Relaxed structures from a DFT study of these cases:
- bulk polar (Pca21) Hf0.5Zr0.5O2; ordered alloy, stress-free
- bulk hcp Ru; stress-free
- a shorted capacitor of polar (Pca21) Hf0.5Zr0.5O2 (111) between Ru(0001) electrodes; 6 cation planes thick, ordered alloy, hcp Ru strained to fit the film, abrupt single-domain model

They can include metastable forms, forms that only their symmetry keeps from distorting, and reference structures, such as a clean host or a free molecule. Many lattices were held, and may come from another functional. Learned potentials proposed many of the starting structures, and made any amorphous part.

A periodic stack of film and electrode (2 H, 12 Hf, 48 O, 42 Ru and 12 Zr atoms), relaxed in r2SCAN+rVV10 with its third lattice vector free:
116
Lattice="-3.4862 6.227 0 -7.2698 0 0 -2.928 2.3479 30.9497" pbc="T T T"
Hf -8.95 3.222 0.149
O -3.517 1.996 0.477
O -9.036 5.381 0.913
O -6.936 2.942 0.951
O -0.647 0.399 1.694
O -4.588 3.766 1.912
O -6.811 6.225 2.058
O -9.131 3.202 2.25
Hf -3.558 2.044 2.733
O -5.474 1.17 2.759
Zr -7.284 2.094 2.876
Zr -8.67 5.277 2.979
Hf -5.167 5.347 3.067
O -6.938 4.111 3.491
O -1.762 1.211 3.797
O -3.222 5.113 3.867
O -4.105 2.538 4.619
O -8.071 5.849 4.945
O -6.83 2.118 5.055
O -5.35 5.328 5.201
O -8.963 3.301 5.66
Hf -7.016 4.144 5.717
Zr -3.505 4.216 5.818
Zr -1.409 1.168 5.907
Hf -5.162 1.252 6.012
O -10.427 6.23 6.436
O -5.229 3.332 6.747
O -3.218 1.027 6.822
O -7.588 4.644 7.595
O -8.07 1.751 7.88
O -3.039 4.231 7.989
O -5.349 1.22 8.145
O -5.178 5.423 8.579
Hf -10.506 6.261 8.65
Zr -6.992 6.333 8.777
Zr -4.886 3.295 8.856
Hf -8.648 3.373 8.962
O -3.153 2.123 9.391
O -8.731 5.452 9.706
O -6.698 3.149 9.776
O -11.101 6.775 10.53
O -4.246 3.918 10.785
O -6.518 6.322 10.932
O -8.823 3.345 11.106
O -5.173 1.318 11.491
Hf -3.242 2.156 11.588
Zr -7.001 2.197 11.687
Zr -8.371 5.405 11.816
Hf -4.837 5.481 11.937
O -6.573 4.223 12.359
O -1.503 1.342 12.664
O -10.172 5.386 12.762
O -3.926 2.822 13.366
O -7.618 6.094 13.68
O -6.559 2.157 13.817
O -5.004 5.499 14.147
O -8.628 3.585 14.298
Hf -6.699 4.235 14.471
Zr -8.324 1.304 14.731
Zr -3.222 4.284 14.731
Hf -4.846 1.38 14.792
O -9.964 6.393 15.403
O -2.92 1.732 15.48
O -5.066 3.392 15.533
H -7.434 2.645 16.033
H -7.367 5.409 15.983
Ru -3.058 1.486 17.545
Ru -9.347 6.712 17.519
Ru -7.785 2.381 17.632
Ru -5.141 3.295 17.593
Ru -9.829 4.143 17.647
Ru -7.217 5.046 17.607
Ru -4.573 5.917 17.631
Ru -4.688 1.73 19.576
Ru -6.705 3.533 19.642
Ru -8.762 5.305 19.648
Ru -6.128 6.202 19.625
Ru -10.791 7.075 19.64
Ru -9.358 2.639 19.651
Ru -4.092 4.415 19.653
Ru -7.783 2.347 21.732
Ru -5.164 3.22 21.733
Ru -7.193 5.018 21.73
Ru -4.593 5.911 21.742
Ru -9.227 6.806 21.738
Ru -6.634 7.681 21.723
Ru -9.817 4.127 21.751
Ru -9.344 2.619 23.873
Ru -6.704 3.515 23.86
Ru -4.118 4.411 23.875
Ru -8.754 5.297 23.86
Ru -6.131 6.2 23.878
Ru -10.791 7.068 23.877
Ru -8.157 7.972 23.897
Ru -7.2 5.011 25.948
Ru -7.765 2.348 25.951
Ru -5.169 3.223 26.013
Ru -9.826 4.124 25.954
Ru -11.874 5.883 26.006
Ru -9.211 6.781 25.979
Ru -6.615 7.684 26.037
Ru -8.72 5.298 27.947
Ru -9.231 2.725 28.003
Ru -6.708 3.496 27.978
Ru -4.091 4.345 28.022
Ru -10.762 7.046 27.958
Ru -6.186 6.177 28.066
Ru -8.239 7.933 28.102
O -10.745 6.793 29.921
O -8.574 3.404 30.119
O -4.004 3.965 30.066
O -6.217 6.526 30.173
O -8.392 7.683 30.465
Zr -8.123 5.519 30.83
Hf -6.461 8.527 30.796
Zr -10.271 8.547 30.871

A periodic stack of film and electrode (2 H, 12 Hf, 48 O, 42 Ru and 12 Zr atoms), relaxed in r2SCAN+rVV10 with its third lattice vector free:
116
Lattice="-3.4862 6.227 0 -7.2698 0 0 3.6043 -0.4367 30.9833" pbc="T T T"
Hf -8.939 3.231 0.086
O -3.46 1.987 0.509
O -6.954 3.019 0.899
O -9.074 5.33 0.907
O -0.653 0.406 1.642
O -4.585 3.749 1.904
O -3.336 -0.025 2.057
O -1.848 3.188 2.226
O -5.47 1.17 2.705
Hf -3.529 2.026 2.723
Zr -7.275 2.096 2.834
Zr -8.669 5.255 2.955
Hf -5.161 5.341 3.043
O -6.926 4.099 3.473
O -1.743 1.199 3.769
O -3.22 5.107 3.843
O -4.096 2.526 4.604
O -8.068 5.84 4.923
O -6.822 2.107 5.026
O -5.345 5.321 5.176
O -1.686 3.292 5.636
Hf -7.008 4.134 5.692
Zr -3.498 4.209 5.798
Zr -1.397 1.16 5.884
Hf -5.155 1.243 5.99
O 0.334 -0.005 6.416
O -5.223 3.326 6.724
O -3.209 1.014 6.8
O -7.578 4.632 7.575
O -0.794 1.743 7.86
O -3.031 4.225 7.97
O -5.343 1.212 8.122
Hf 0.256 0.029 8.638
O -5.171 5.417 8.563
Zr -3.498 0.098 8.751
Zr -4.883 3.288 8.835
Hf -1.368 3.365 8.941
O -3.149 2.113 9.368
O -8.719 5.447 9.687
O -6.69 3.132 9.762
O -0.333 0.538 10.518
O -4.251 3.904 10.763
O -3.029 0.088 10.918
O -1.547 3.342 11.084
O -5.171 1.296 11.519
Hf -3.229 2.148 11.558
Zr -6.998 2.199 11.687
Zr -8.354 5.392 11.797
Hf -4.838 5.469 11.922
O -6.585 4.219 12.355
O -1.494 1.34 12.638
O -2.892 5.342 12.735
O -3.916 2.806 13.325
O -7.645 6.032 13.724
O -6.581 2.183 13.838
O -5.012 5.499 14.113
O -1.345 3.53 14.368
Hf -6.716 4.267 14.529
Zr -1.055 1.301 14.733
Hf -4.876 1.37 14.749
Zr -3.221 4.269 14.674
O 0.756 0.13 15.325
O -2.958 1.69 15.417
O -5.038 3.384 15.467
Ru 1.333 0.397 17.388
Ru -3.14 1.371 17.442
Ru -0.612 2.306 17.494
Ru -5.258 3.212 17.487
Ru -2.596 4.047 17.545
Ru -7.318 4.912 17.463
Ru -4.675 5.817 17.514
Ru -2.749 -0.133 19.513
Ru -0.119 0.775 19.52
Ru -4.783 1.646 19.465
Ru -2.149 2.532 19.545
Ru -6.819 3.451 19.535
Ru -4.182 4.322 19.544
Ru -1.566 5.219 19.539
Ru 1.436 0.488 21.614
Ru -3.24 1.361 21.61
Ru -0.596 2.255 21.628
Ru -5.255 3.131 21.613
Ru -2.635 4.033 21.633
Ru -7.291 4.925 21.625
Ru -4.684 5.816 21.623
Ru -2.757 -0.138 23.761
Ru -0.109 0.752 23.758
Ru -4.786 1.645 23.766
Ru -2.163 2.534 23.76
Ru 0.467 3.443 23.76
Ru -4.205 4.303 23.756
Ru -1.56 5.208 23.771
Ru -0.586 2.256 25.825
Ru -2.634 4.043 25.848
Ru -4.694 5.795 25.837
Ru 1.44 0.456 25.888
Ru -3.239 1.35 25.858
Ru -5.279 3.117 25.897
Ru -0.017 4.924 25.941
Ru -0.114 0.752 27.824
Ru -2.187 2.555 27.797
Ru -4.21 4.291 27.849
Ru -2.656 -0.042 27.924
Ru -4.765 1.581 27.923
Ru 0.414 3.425 27.948
Ru -1.627 5.192 27.945
H -2.757 2.756 29.298
H 0.33 0.79 29.387
O -4.373 4.152 29.829
O 2.568 1.202 30.008
O 0.286 3.7 30.107
O -2.05 0.598 30.22
O -1.886 4.875 30.478
Hf 0.051 5.727 30.777
Zr -1.546 2.694 30.896
Zr -3.757 5.748 30.919
